Relaxed crystal structures

KAuS (Cmcm), relaxed in r2SCAN+rVV10:
{"group": "Cmcm", "cell": {"a": 6.238, "b": 7.844, "c": 6.447}, "sites": [["K", "4c", 0, 0.6278, 0.25], ["Au", "4a", 0, 0, 0], ["S", "4c", 0, 0.2127, 0.25]]}

KCuS (Pnma), relaxed in r2SCAN+rVV10:
{"group": "Pnma", "cell": {"a": 10.664, "b": 5.222, "c": 6.164}, "sites": [["K", "4c", 0.3451, 0.25, 0.9807], ["Cu", "4a", 0, 0, 0], ["S", "4c", 0.0893, 0.25, 0.2273]]}

KCuS (Cmcm), relaxed in r2SCAN+rVV10:
{"group": "Cmcm", "cell": {"a": 4.629, "b": 14.115, "c": 4.857}, "sites": [["K", "4c", 0, 0.3483, 0.25], ["Cu", "4a", 0, 0, 0], ["S", "4c", 0, 0.1254, 0.25]]}

KAuS (Pnma), relaxed in r2SCAN+rVV10:
{"group": "Pnma", "cell": {"a": 10.21, "b": 6.02, "c": 5.73}, "sites": [["K", "4c", 0.3324, 0.25, 0.9377], ["Au", "4a", 0, 0, 0], ["S", "4c", 0.0902, 0.25, 0.2654]]}

KAuS (Cmcm), relaxed in r2SCAN+rVV10:
{"group": "Cmcm", "cell": {"a": 4.505, "b": 14.289, "c": 5.512}, "sites": [["K", "4c", 0, 0.3493, 0.25], ["Au", "4a", 0, 0, 0], ["S", "4c", 0, 0.1326, 0.25]]}

KAgS (Pnma), relaxed in r2SCAN+rVV10:
{"group": "Pnma", "cell": {"a": 10.484, "b": 5.725, "c": 6.092}, "sites": [["K", "4c", 0.3453, 0.25, 0.9682], ["Ag", "4a", 0, 0, 0], ["S", "4c", 0.1005, 0.25, 0.2572]]}

KAgS (Cmcm), relaxed in r2SCAN+rVV10:
{"group": "Cmcm", "cell": {"a": 4.417, "b": 14.869, "c": 5.329}, "sites": [["K", "4c", 0, 0.3402, 0.25], ["Ag", "4a", 0, 0, 0], ["S", "4c", 0, 0.1321, 0.25]]}

KAuS (I4/mmm), relaxed in r2SCAN+rVV10:
{"group": "I4/mmm", "cell": {"a": 10.87, "c": 6.23}, "sites": [["K", "8j", 0.2054, 0.5, 0], ["Au", "8h", 0.1537, 0.1537, 0], ["S", "8i", 0.2998, 0, 0]]}

KAuS (C2/m), relaxed in r2SCAN+rVV10:
{"group": "C2/m", "cell": {"a": 9.786, "b": 11.38, "c": 6.781, "beta": 112.75}, "sites": [["K", "4i", 0.7696, 0, 0.1158], ["K", "4h", 0, 0.6734, 0.5], ["Au", "8j", 0.1217, 0.1584, 0.2183], ["S", "4i", 0.2364, 0, 0.4279], ["S", "4g", 0, 0.3143, 0]]}
